Relaxed point defects in SiZnAl2N4 (Pmc21)

Each is one defect in a periodic cell, named by the atoms that it adds and removes. Nearby atoms may have rearranged, and its site needn't be the most stable one. Unless it was free, the lattice is the bulk crystal's, which may come from another functional.

One N vacancy (Al32N63Si16Zn16, charge +3), relaxed in r2SCAN:
127
Lattice="-6.2359 0 10.0377 -6.2359 0 -10.0377 -6.2359 -10.5643 0" pbc="T T T"
N -6.274 -0.063 -8.287
N -10.781 -7.855 -8.171
N -7.96 -2.586 -8.163
N -9.354 -5.134 -7.978
Zn -12.512 -8.756 -7.507
Al -10.953 -6.026 -7.51
Si -9.354 -3.434 -7.521
Al -7.853 -0.814 -7.518
N -9.354 -8.615 -5.78
N -9.354 -3.337 -5.781
N -11.09 -6.125 -5.641
N -7.619 -6.125 -5.641
N -7.617 -0.845 -5.64
N -4.854 -0.85 -5.629
N -12.474 -8.868 -5.502
N -6.229 -3.586 -5.519
Si -12.492 -10.531 -4.995
Al -10.961 -7.883 -4.989
Si -6.226 -5.264 -5.01
Zn -9.354 -5.246 -5.002
Al -4.679 -2.651 -4.986
Al -7.787 -2.627 -5.029
N -12.466 -10.493 -3.26
N -12.476 -5.208 -3.27
N -6.232 -5.208 -3.27
N -10.756 -2.701 -3.155
N -7.953 -2.702 -3.155
N -14.195 -7.976 -3.137
N -10.746 -7.978 -3.139
N -7.963 -7.979 -3.138
N -4.513 -2.696 -3.127
N -9.355 -5.441 -2.965
N -3.119 -0.155 -2.983
N -9.354 -0.159 -2.914
Al -14.008 -9.735 -2.519
Al -10.909 -9.746 -2.499
Al -7.8 -9.747 -2.5
Zn -12.471 -7.083 -2.517
Si -9.355 -7.126 -2.499
Zn -6.238 -7.083 -2.517
Al -10.916 -4.476 -2.511
Al -7.792 -4.477 -2.511
Al -4.679 -4.472 -2.494
Si -9.354 -1.884 -2.534
Zn -6.238 -1.815 -2.516
Si -3.118 -1.847 -2.498
N -15.59 -7.233 -0.754
N -9.354 -7.231 -0.756
N -9.354 -1.997 -0.778
N -3.119 -1.936 -0.755
N -17.321 -9.727 -0.594
N -13.859 -9.727 -0.593
N -11.092 -9.721 -0.622
N -7.618 -9.721 -0.622
N -11.086 -4.451 -0.63
N -7.624 -4.451 -0.63
N -13.857 -4.444 -0.613
N -4.852 -4.443 -0.613
N -12.472 -6.985 -0.491
N -6.236 -6.984 -0.491
N -12.468 -1.7 -0.484
N -6.241 -1.701 -0.484
Zn -9.354 -0.062 -0.387
Al -14.019 -7.934 -0.038
Al -10.917 -7.945 -0.011
Al -7.791 -7.944 -0.01
Zn -15.59 -5.305 -0.007
Si -12.468 -5.307 -0.014
Zn -9.354 -5.319 -0.003
Si -6.241 -5.306 -0.014
Al -14.028 -2.668 -0.018
Al -10.928 -2.688 -0.04
Al -7.78 -2.688 -0.04
Al -4.68 -2.668 -0.018
Si -6.221 -0.033 -0.008
Zn -3.119 -0.024 -0.007
N -12.451 -5.358 1.74
N -6.257 -5.358 1.74
N -6.199 -0.063 1.752
N -14.164 -7.854 1.868
N -10.749 -7.868 1.875
N -7.96 -7.869 1.875
N -10.738 -2.603 1.854
N -7.971 -2.603 1.854
N -4.513 -2.585 1.875
N -9.354 -10.391 2.047
N -9.354 -5.125 2.057
Zn -12.433 -8.756 2.531
Si -9.355 -8.704 2.516
Al -10.902 -6.103 2.519
Al -7.805 -6.103 2.519
Al -13.991 -6.025 2.526
Zn -12.51 -3.528 2.503
Si -9.355 -3.456 2.531
Zn -6.199 -3.527 2.503
Al -4.619 -0.813 2.52
Si -15.591 -8.281 2.621
Al -11.288 -1.068 2.618
Al -7.42 -1.068 2.618
N -9.354 -8.622 4.265
N -9.354 -3.329 4.265
N -11.084 -6.124 4.397
N -7.624 -6.125 4.398
N -7.619 -0.85 4.409
N -4.856 -0.844 4.397
N -12.469 -8.868 4.536
N -6.242 -3.585 4.519
Si -12.453 -10.53 5.044
Zn -9.355 -10.524 5.035
Al -13.982 -7.882 5.049
Al -10.911 -7.891 5.016
Al -7.796 -7.891 5.018
Zn -9.354 -5.264 5.035
Si -6.247 -5.263 5.027
Al -4.685 -2.626 5.008
Zn -9.354 -0.005 5.017
Al -7.793 -2.651 5.052
N -12.478 -10.493 6.778
N -10.75 -7.976 6.899
N -7.96 -2.697 6.911
N -9.354 -5.438 7.083
Al -10.936 -9.734 7.518
Si -9.355 -7.126 7.532
Al -7.794 -4.473 7.544
Zn -6.235 -1.814 7.522
Al -10.925 -7.934 9.998
Si -6.252 -0.032 10.029

One N vacancy (Al32N63Si16Zn16, charge +1), loosely relaxed in r2SCAN:
127
Lattice="-6.2359 0 10.0377 -6.2359 0 -10.0377 -6.2359 -10.5643 0" pbc="T T T"
N -6.235 -0.073 -8.284
N -10.754 -7.859 -8.158
N -7.965 -2.587 -8.165
N -9.347 -5.127 -7.982
Zn -12.472 -8.765 -7.528
Al -10.836 -6.122 -7.48
Si -9.351 -3.433 -7.523
Al -7.79 -0.817 -7.519
N -9.352 -8.616 -5.774
N -9.352 -3.338 -5.78
N -11.088 -6.129 -5.635
N -7.621 -6.124 -5.635
N -7.621 -0.842 -5.638
N -4.851 -0.841 -5.638
N -12.472 -8.868 -5.509
N -6.235 -3.585 -5.508
Si -12.472 -10.545 -5.014
Zn -9.352 -10.54 -5.013
Al -14.024 -7.912 -5.018
Al -10.92 -7.914 -5.018
Al -7.784 -7.9 -5.021
Si -6.236 -5.258 -5.015
Zn -9.343 -5.244 -5.002
Al -7.786 -2.614 -5.027
Al -4.685 -2.614 -5.028
N -12.472 -10.485 -3.267
N -12.472 -5.202 -3.274
N -6.236 -5.203 -3.26
N -10.752 -2.692 -3.155
N -14.197 -7.973 -3.141
N -10.746 -7.972 -3.141
N -7.956 -7.97 -3.133
N -7.963 -2.691 -3.143
N -4.51 -2.691 -3.144
N -9.357 -5.433 -2.954
N -9.357 -0.15 -2.959
N -3.116 -0.15 -2.959
Al -14.029 -9.748 -2.501
Al -10.915 -9.747 -2.501
Al -7.791 -9.746 -2.5
Zn -12.472 -7.087 -2.516
Si -9.354 -7.127 -2.502
Zn -6.236 -7.084 -2.517
Al -10.919 -4.458 -2.504
Al -7.797 -4.46 -2.514
Al -4.675 -4.459 -2.514
Si -9.36 -1.843 -2.51
Zn -6.236 -1.801 -2.523
Si -3.113 -1.843 -2.51
N -15.589 -7.226 -0.754
N -9.355 -7.225 -0.754
N -9.358 -1.944 -0.761
N -3.114 -1.944 -0.761
N -17.326 -9.712 -0.616
N -13.857 -9.721 -0.619
N -11.087 -9.72 -0.619
N -7.618 -9.712 -0.616
N -13.855 -4.435 -0.621
N -11.09 -4.435 -0.622
N -7.632 -4.429 -0.612
N -4.839 -4.432 -0.611
N -12.471 -6.976 -0.491
N -12.472 -1.69 -0.491
N -6.236 -1.694 -0.494
N -6.236 -6.958 -0.436
Si -6.237 -5.275 -0.053
Al -17.145 -7.947 -0.004
Al -14.019 -7.948 -0.009
Al -10.924 -7.947 -0.009
Al -7.798 -7.947 -0.003
Zn -15.571 -5.316 -0.003
Si -12.472 -5.301 0
Zn -9.373 -5.315 -0.003
Al -14.02 -2.659 -0.011
Al -10.923 -2.66 -0.011
Al -7.791 -2.646 -0.013
Al -4.681 -2.647 -0.014
Si -12.472 -0.017 0.005
Zn -9.354 -0.024 0.001
Si -6.235 -0.018 0
Zn -3.118 -0.025 0.001
N -12.471 -5.356 1.75
N -6.236 -0.082 1.749
N -14.197 -7.871 1.875
N -10.746 -7.871 1.875
N -7.954 -7.86 1.88
N -10.743 -2.586 1.873
N -7.939 -2.621 1.875
N -4.533 -2.622 1.874
N -15.587 -10.413 2.06
N -9.355 -10.415 2.059
N -9.362 -5.127 2.054
Zn -6.236 -3.585 2.448
Zn -12.471 -8.765 2.503
Si -15.581 -8.722 2.52
Si -9.363 -8.723 2.52
Al -14.013 -6.105 2.52
Al -10.929 -6.105 2.521
Zn -12.472 -3.474 2.503
Si -9.357 -3.434 2.514
Al -10.915 -0.816 2.52
Al -7.785 -0.826 2.517
Al -4.687 -0.826 2.517
Al -7.869 -6.12 2.555
N -9.354 -8.616 4.264
N -9.355 -3.338 4.257
N -11.087 -6.125 4.403
N -7.619 -6.127 4.402
N -7.619 -0.846 4.397
N -4.854 -0.847 4.396
N -12.471 -8.868 4.529
N -6.236 -3.605 4.484
Si -12.472 -10.544 5.022
Zn -9.356 -10.54 5.025
Al -10.922 -7.901 5.015
Si -6.235 -5.261 5.022
Zn -9.364 -5.245 5.035
Al -7.787 -2.619 5
Al -4.685 -2.62 4.999
N -12.472 -10.485 6.77
N -10.753 -7.969 6.904
N -7.956 -2.693 6.884
N -9.352 -5.433 7.083
Al -10.917 -9.745 7.538
Si -9.354 -7.128 7.536
Al -7.79 -4.459 7.534
Zn -6.236 -1.801 7.518

One N vacancy (Al32N63Si16Zn16, charge -1), loosely relaxed in r2SCAN:
127
Lattice="-6.2359 0 10.0377 -6.2359 0 -10.0377 -6.2359 -10.5643 0" pbc="T T T"
N -6.286 -0.086 -8.31
N -7.982 -2.594 -8.174
N -10.649 -7.964 -8.124
N -9.354 -5.125 -7.971
Zn -12.421 -8.781 -7.538
Al -10.876 -6.155 -7.509
Si -9.376 -3.432 -7.53
Al -7.816 -0.822 -7.532
N -9.361 -3.322 -5.785
N -9.332 -8.523 -5.664
N -7.611 -0.839 -5.654
N -4.819 -0.817 -5.743
N -11.087 -6.11 -5.63
N -7.606 -6.09 -5.621
N -12.459 -8.856 -5.507
N -6.231 -3.572 -5.508
Si -12.449 -10.539 -5.055
Zn -9.355 -10.483 -5.036
Al -14.016 -7.907 -5.02
Al -10.921 -7.87 -4.997
Al -7.755 -7.855 -4.974
Zn -9.352 -5.241 -5.007
Si -6.22 -5.242 -5.005
Al -7.786 -2.612 -5.041
N -12.471 -10.494 -3.29
N -12.475 -5.204 -3.272
N -6.223 -5.202 -3.256
N -10.76 -2.704 -3.175
N -7.955 -2.704 -3.17
N -4.513 -2.683 -3.17
N -14.194 -7.991 -3.135
N -10.749 -7.966 -3.116
N -7.939 -7.958 -3.102
N -9.362 -0.176 -2.974
N -3.127 -0.146 -2.965
N -9.347 -5.434 -2.947
Al -14.049 -9.774 -2.486
Al -10.926 -9.745 -2.504
Al -7.796 -9.745 -2.503
Zn -12.478 -7.087 -2.512
Si -9.348 -7.125 -2.484
Zn -6.208 -7.086 -2.484
Al -10.916 -4.465 -2.507
Al -7.784 -4.46 -2.489
Al -4.669 -4.454 -2.504
Si -9.359 -1.875 -2.526
Zn -6.242 -1.808 -2.528
Si -3.122 -1.841 -2.52
N -15.587 -7.233 -0.754
N -9.358 -2.049 -0.816
N -3.127 -1.952 -0.771
N -9.349 -7.235 -0.739
N -13.931 -9.758 -0.583
N -17.347 -9.724 -0.646
N -11.121 -9.723 -0.625
N -7.641 -9.733 -0.625
N -11.093 -4.464 -0.631
N -7.602 -4.451 -0.602
N -13.858 -4.446 -0.622
N -4.843 -4.441 -0.62
N -12.475 -6.99 -0.494
N -6.207 -6.997 -0.459
N -12.477 -1.711 -0.502
N -6.246 -1.701 -0.499
Al -17.12 -7.99 0.027
Al -14.029 -7.957 0.007
Al -10.925 -7.952 -0.004
Al -7.775 -7.959 0
Zn -15.586 -5.323 0.011
Si -12.474 -5.315 0.001
Zn -9.35 -5.312 0.01
Si -6.217 -5.317 0.017
Al -14.03 -2.67 -0.017
Al -10.918 -2.687 -0.013
Al -7.801 -2.66 0.006
Al -4.695 -2.664 -0.014
Si -6.274 -0.026 0.004
Zn -3.14 -0.032 -0.001
Zn -9.489 -0.174 0.212
N -12.456 -5.358 1.747
N -6.26 -0.061 1.741
N -6.203 -5.384 1.766
N -10.731 -7.867 1.877
N -7.938 -7.893 1.883
N -14.128 -7.778 1.868
N -10.797 -2.715 1.878
N -4.533 -2.587 1.868
N -7.99 -2.543 1.892
N -9.381 -10.416 2.059
N -9.322 -5.149 2.065
Al -10.909 -0.883 2.323
Zn -12.47 -8.747 2.503
Si -9.347 -8.723 2.514
Al -14.008 -6.059 2.529
Al -10.902 -6.096 2.516
Al -7.769 -6.121 2.52
Zn -12.507 -3.497 2.506
Si -9.355 -3.451 2.511
Zn -6.271 -3.467 2.488
Al -4.722 -0.815 2.509
Al -7.94 -0.617 2.481
Si -15.381 -8.764 2.632
N -9.346 -8.621 4.262
N -9.353 -3.347 4.259
N -11.08 -6.119 4.403
N -7.618 -6.133 4.406
N -7.647 -0.827 4.389
N -4.871 -0.836 4.391
N -12.466 -8.851 4.539
N -6.249 -3.582 4.517
Si -12.495 -10.535 5.01
Zn -9.358 -10.544 5.016
Al -10.911 -7.897 5.011
Si -6.241 -5.253 5.016
Zn -9.347 -5.25 5.025
Al -10.91 -2.592 4.97
Al -7.796 -2.6 4.986
Al -4.7 -2.613 4.992
N -12.48 -10.487 6.762
N -10.738 -7.978 6.891
N -7.965 -2.691 6.881
N -9.349 -5.44 7.082
Al -10.914 -9.756 7.53
Si -9.35 -7.136 7.54
Al -7.792 -4.461 7.531
Zn -6.236 -1.807 7.508
Si -6.246 -0.031 10.022

One N vacancy (Al32N63Si16Zn16, charge -3), loosely relaxed in r2SCAN:
127
Lattice="-6.2359 0 10.0377 -6.2359 0 -10.0377 -6.2359 -10.5643 0" pbc="T T T"
Al -10.931 -7.951 -10.026
N -6.211 -0.067 -8.308
N -10.814 -7.717 -8.181
N -7.94 -2.584 -8.167
N -9.349 -5.115 -7.964
Zn -12.418 -8.772 -7.552
Al -10.937 -6.041 -7.504
Si -9.328 -3.425 -7.529
Al -7.734 -0.801 -7.544
N -9.338 -3.329 -5.784
N -9.373 -8.513 -5.712
N -7.607 -0.833 -5.655
N -4.845 -0.83 -5.664
N -11.095 -6.098 -5.614
N -7.615 -6.119 -5.63
N -12.477 -8.852 -5.501
N -6.219 -3.584 -5.522
Al -7.763 -2.606 -5.056
Zn -15.561 -10.536 -5.026
Si -12.438 -10.542 -5.044
Al -10.931 -7.878 -5
Al -7.797 -7.896 -5.015
Zn -9.35 -5.252 -5.007
Si -6.233 -5.252 -5.024
N -12.471 -10.486 -3.28
N -6.235 -5.201 -3.272
N -12.482 -5.208 -3.245
N -10.751 -2.704 -3.177
N -7.945 -2.699 -3.19
N -4.507 -2.693 -3.161
N -14.203 -7.981 -3.147
N -10.766 -7.967 -3.111
N -7.96 -7.969 -3.123
N -9.352 -0.167 -2.978
N -3.109 -0.156 -2.979
N -9.36 -5.433 -2.944
Al -14.033 -9.763 -2.499
Al -10.907 -9.761 -2.513
Al -7.787 -9.755 -2.507
Zn -12.491 -7.097 -2.486
Si -9.36 -7.131 -2.489
Zn -6.232 -7.092 -2.509
Al -10.921 -4.452 -2.479
Al -7.794 -4.455 -2.502
Al -4.682 -4.455 -2.506
Si -9.348 -1.872 -2.529
Zn -6.234 -1.803 -2.53
Si -3.116 -1.838 -2.519
N -15.6 -7.23 -0.766
N -9.343 -2.069 -0.84
N -3.119 -1.959 -0.765
N -17.392 -9.659 -0.695
N -9.373 -7.233 -0.742
N -13.853 -9.735 -0.642
N -11.095 -9.739 -0.621
N -7.645 -9.729 -0.621
N -13.872 -4.444 -0.604
N -11.112 -4.44 -0.598
N -7.621 -4.447 -0.628
N -4.855 -4.442 -0.619
N -12.506 -6.997 -0.464
N -6.255 -6.968 -0.496
N -12.466 -1.69 -0.503
N -6.236 -1.713 -0.501
Al -14.075 -8.001 0.029
Al -10.945 -7.967 0.001
Al -7.791 -7.956 -0.004
Zn -15.603 -5.334 0.022
Si -12.492 -5.316 0.022
Zn -9.362 -5.301 0.019
Si -6.247 -5.304 0.008
Al -14.009 -2.654 -0.012
Al -7.803 -2.662 0.007
Al -4.686 -2.666 -0.008
Al -10.894 -2.62 0.025
Si -12.452 -0.003 0.001
Si -6.259 -0.039 0.013
Zn -3.119 -0.033 0.005
Zn -9.351 -0.072 0.246
N -12.507 -5.393 1.768
N -6.257 -5.341 1.753
N -6.246 -0.116 1.755
N -14.286 -7.958 1.899
N -10.776 -7.896 1.885
N -7.973 -7.87 1.877
N -7.905 -2.705 1.879
N -10.727 -2.591 1.891
N -4.493 -2.591 1.873
N -9.344 -10.418 2.065
N -9.375 -5.153 2.077
Al -10.549 -0.561 2.387
Si -15.812 -8.852 2.54
Zn -12.554 -8.812 2.506
Si -9.359 -8.724 2.507
Al -14.071 -6.173 2.524
Al -10.936 -6.118 2.517
Al -7.799 -6.101 2.518
Zn -12.429 -3.461 2.482
Zn -6.219 -3.477 2.514
Si -9.347 -3.432 2.519
Al -7.926 -0.86 2.508
Al -4.683 -0.815 2.512
N -9.355 -8.612 4.256
N -9.335 -3.357 4.277
N -11.091 -6.131 4.402
N -7.621 -6.125 4.41
N -4.806 -0.836 4.393
N -12.474 -8.878 4.541
N -6.221 -3.598 4.54
N -7.524 -0.91 4.453
Zn -15.538 -10.524 4.814
Al -10.927 -7.907 4.999
Al -7.787 -7.903 5.008
Zn -9.359 -5.251 5.023
Si -6.241 -5.258 5.041
Al -10.902 -2.579 4.965
Al -7.77 -2.631 5.028
Al -4.679 -2.614 4.994
Si -6.207 -0.002 5.032
N -12.453 -10.483 6.776
N -10.742 -7.965 6.871
N -7.958 -2.709 6.913
N -9.358 -5.437 7.084
Al -10.906 -9.739 7.534
Si -9.358 -7.134 7.532
Zn -6.225 -1.799 7.517
Al -7.801 -4.469 7.555

One N vacancy (Al32N63Si16Zn16, charge -2, atomic moments summing to 0.4 μB), loosely relaxed in r2SCAN:
127
Lattice="-6.2359 0 10.0377 -6.2359 0 -10.0377 -6.2359 -10.5643 0" pbc="T T T"
N -6.194 -0.068 -8.299
N -10.812 -7.75 -8.175
N -7.94 -2.584 -8.17
N -9.352 -5.117 -7.969
Zn -12.445 -8.763 -7.546
Al -10.935 -6.051 -7.507
Si -9.332 -3.425 -7.531
Al -7.734 -0.806 -7.539
N -9.342 -3.324 -5.787
N -9.371 -8.516 -5.688
N -7.601 -0.835 -5.654
N -4.828 -0.824 -5.662
N -11.097 -6.094 -5.618
N -7.617 -6.112 -5.63
N -12.474 -8.851 -5.502
N -6.22 -3.582 -5.522
Al -7.766 -2.609 -5.053
Si -12.439 -10.538 -5.041
Al -10.94 -7.866 -4.986
Al -7.79 -7.88 -5.003
Si -6.231 -5.251 -5.022
Zn -9.353 -5.244 -5.008
N -12.466 -10.487 -3.28
N -12.484 -5.206 -3.251
N -6.233 -5.202 -3.271
N -10.754 -2.704 -3.177
N -7.947 -2.702 -3.185
N -4.507 -2.689 -3.161
N -14.204 -7.981 -3.147
N -10.767 -7.963 -3.105
N -7.958 -7.968 -3.117
N -9.349 -0.172 -2.981
N -3.11 -0.149 -2.968
N -9.36 -5.434 -2.946
Al -14.033 -9.762 -2.506
Al -10.913 -9.753 -2.503
Al -7.784 -9.75 -2.501
Zn -12.496 -7.092 -2.486
Si -9.36 -7.128 -2.485
Zn -6.23 -7.088 -2.511
Al -10.923 -4.456 -2.486
Al -7.794 -4.46 -2.505
Al -4.681 -4.456 -2.507
Si -9.349 -1.874 -2.532
Zn -6.236 -1.805 -2.53
Si -3.116 -1.839 -2.518
N -15.597 -7.23 -0.76
N -9.348 -2.061 -0.834
N -3.116 -1.955 -0.767
N -9.367 -7.237 -0.739
N -17.319 -9.707 -0.645
N -13.855 -9.733 -0.643
N -11.09 -9.739 -0.617
N -7.616 -9.729 -0.619
N -7.619 -4.456 -0.63
N -13.868 -4.443 -0.612
N -11.109 -4.449 -0.603
N -4.853 -4.444 -0.621
N -12.505 -6.998 -0.462
N -6.245 -6.979 -0.496
N -12.463 -1.696 -0.5
N -6.237 -1.711 -0.501
Al -17.16 -7.953 0.007
Al -14.068 -7.996 0.028
Al -10.941 -7.965 0.001
Al -7.787 -7.956 -0.003
Zn -15.598 -5.327 0.016
Si -12.491 -5.317 0.019
Zn -9.36 -5.307 0.014
Si -6.242 -5.309 0.004
Al -14.011 -2.659 -0.015
Al -7.8 -2.674 -0.004
Al -4.685 -2.667 -0.013
Al -10.899 -2.645 0.014
Si -12.439 -0.014 0.005
Si -6.255 -0.036 0.004
Zn -3.111 -0.032 0.003
Zn -9.304 -0.129 0.222
N -6.253 -5.35 1.75
N -6.244 -0.105 1.749
N -12.505 -5.389 1.767
N -14.286 -7.953 1.906
N -10.774 -7.897 1.885
N -7.974 -7.872 1.878
N -7.912 -2.711 1.875
N -10.729 -2.582 1.889
N -4.495 -2.589 1.868
N -9.338 -10.42 2.063
N -9.379 -5.155 2.071
Al -7.896 -0.876 2.427
Al -10.622 -0.591 2.421
Zn -12.538 -8.795 2.505
Si -9.36 -8.726 2.51
Al -14.068 -6.159 2.526
Al -10.937 -6.12 2.519
Al -7.801 -6.101 2.516
Zn -12.434 -3.464 2.484
Zn -6.214 -3.485 2.508
Si -9.353 -3.445 2.513
Al -4.681 -0.816 2.509
Si -15.796 -8.802 2.588
N -9.356 -8.617 4.258
N -9.344 -3.354 4.267
N -11.09 -6.132 4.403
N -7.623 -6.123 4.405
N -7.589 -0.857 4.39
N -4.835 -0.838 4.39
N -12.479 -8.865 4.538
N -6.233 -3.584 4.534
Zn -15.567 -10.498 4.936
Si -12.468 -10.55 5.013
Zn -9.336 -10.542 5.009
Al -10.925 -7.906 5.008
Al -7.79 -7.901 5.009
Zn -9.359 -5.25 5.024
Si -6.247 -5.249 5.036
Al -10.905 -2.586 4.97
Al -7.785 -2.608 5
Al -4.682 -2.615 4.993
N -12.461 -10.487 6.766
N -10.745 -7.977 6.886
N -7.958 -2.694 6.892
N -9.358 -5.437 7.083
Al -10.899 -9.755 7.542
Si -9.357 -7.134 7.535
Al -7.802 -4.46 7.544
Zn -6.226 -1.803 7.515

One N vacancy (Al32N63Si16Zn16, atomic moments summing to 0.5 μB), loosely relaxed in r2SCAN:
127
Lattice="-6.2359 0 10.0377 -6.2359 0 -10.0377 -6.2359 -10.5643 0" pbc="T T T"
N -6.228 -0.072 -8.283
N -7.957 -2.582 -8.161
N -10.751 -7.83 -8.148
N -9.318 -5.125 -7.97
Zn -12.461 -8.754 -7.529
Si -9.346 -3.434 -7.522
Al -7.788 -0.81 -7.523
Al -10.865 -6.06 -7.426
N -9.348 -8.622 -5.77
N -9.349 -3.331 -5.778
N -11.054 -6.141 -5.562
N -7.61 -6.127 -5.638
N -7.618 -0.832 -5.643
N -4.849 -0.845 -5.633
N -12.464 -8.866 -5.507
N -6.232 -3.583 -5.514
Si -12.469 -10.541 -5.014
Zn -9.349 -10.542 -5.012
Al -10.91 -7.917 -5.001
Si -12.462 -5.264 -5.013
Si -6.227 -5.259 -5.023
Zn -9.331 -5.243 -5.003
Al -7.783 -2.605 -5.042
Al -4.681 -2.621 -5.022
N -12.473 -10.486 -3.266
N -12.486 -5.205 -3.261
N -6.245 -5.204 -3.275
N -14.197 -7.966 -3.153
N -7.968 -2.672 -3.168
N -10.748 -7.987 -3.125
N -7.962 -7.976 -3.141
N -10.751 -2.69 -3.146
N -4.52 -2.703 -3.133
N -9.366 -5.438 -2.964
N -3.121 -0.16 -2.953
N -9.358 -0.141 -2.96
Al -7.814 -4.447 -2.556
Al -10.917 -9.754 -2.492
Al -14.03 -9.739 -2.505
Al -7.796 -9.749 -2.499
Zn -12.472 -7.086 -2.516
Si -9.357 -7.129 -2.502
Zn -6.237 -7.086 -2.528
Al -10.925 -4.462 -2.504
Al -4.703 -4.473 -2.479
Si -3.124 -1.854 -2.5
Si -9.359 -1.835 -2.512
Zn -6.244 -1.804 -2.52
N -15.59 -7.228 -0.758
N -9.356 -7.225 -0.756
N -3.133 -1.963 -0.752
N -9.363 -1.927 -0.762
N -7.687 -4.391 -0.702
N -17.327 -9.709 -0.613
N -13.856 -9.717 -0.621
N -11.088 -9.724 -0.613
N -7.627 -9.724 -0.616
N -4.918 -4.465 -0.572
N -13.872 -4.444 -0.61
N -11.099 -4.432 -0.623
N -12.473 -6.977 -0.489
N -6.243 -6.992 -0.493
N -12.478 -1.692 -0.489
N -6.243 -1.693 -0.494
Al -14.023 -7.944 -0.008
Al -10.921 -7.947 -0.01
Al -7.796 -7.948 -0.005
Al -4.684 -7.932 0.001
Si -12.477 -5.301 0.003
Zn -9.363 -5.302 -0.005
Si -6.383 -5.313 -0.017
Zn -3.146 -5.317 0.014
Al -14.029 -2.666 -0.007
Al -10.922 -2.658 -0.012
Al -7.799 -2.653 -0.02
Al -4.706 -2.677 -0.001
Si -12.473 -0.016 0.005
Zn -9.355 -0.018 0.005
Si -6.238 -0.021 0.003
Zn -3.122 -0.038 0.007
N -12.457 -5.358 1.751
N -6.233 -0.082 1.751
N -14.192 -7.872 1.876
N -10.739 -7.871 1.873
N -7.938 -7.862 1.877
N -10.732 -2.582 1.871
N -7.913 -2.638 1.877
N -4.527 -2.618 1.88
N -15.582 -10.41 2.064
N -9.353 -10.41 2.061
N -9.355 -5.119 2.052
Al -7.749 -6.053 2.437
Zn -12.465 -8.765 2.5
Si -15.586 -8.71 2.521
Si -9.344 -8.71 2.516
Al -14.005 -6.105 2.518
Al -10.901 -6.101 2.516
Zn -6.181 -3.699 2.471
Zn -12.462 -3.474 2.497
Si -9.341 -3.436 2.512
Al -10.909 -0.815 2.521
Al -7.777 -0.841 2.517
Al -4.683 -0.83 2.519
N -9.347 -8.614 4.26
N -9.35 -3.332 4.26
N -11.077 -6.123 4.397
N -7.602 -6.116 4.361
N -7.616 -0.847 4.401
N -4.848 -0.842 4.4
N -12.467 -8.868 4.527
N -6.229 -3.591 4.533
Si -12.469 -10.543 5.022
Zn -9.353 -10.529 5.023
Al -14.017 -7.9 5.013
Al -10.915 -7.898 5.007
Al -7.779 -7.888 4.996
Zn -9.34 -5.254 5.016
Al -7.78 -2.623 5.009
Al -4.683 -2.617 5.006
N -12.473 -10.485 6.772
N -10.749 -7.971 6.891
N -7.964 -2.695 6.896
N -9.368 -5.431 7.085
Al -10.92 -9.738 7.54
Si -9.355 -7.126 7.531
Al -7.803 -4.464 7.542
Zn -6.24 -1.805 7.52
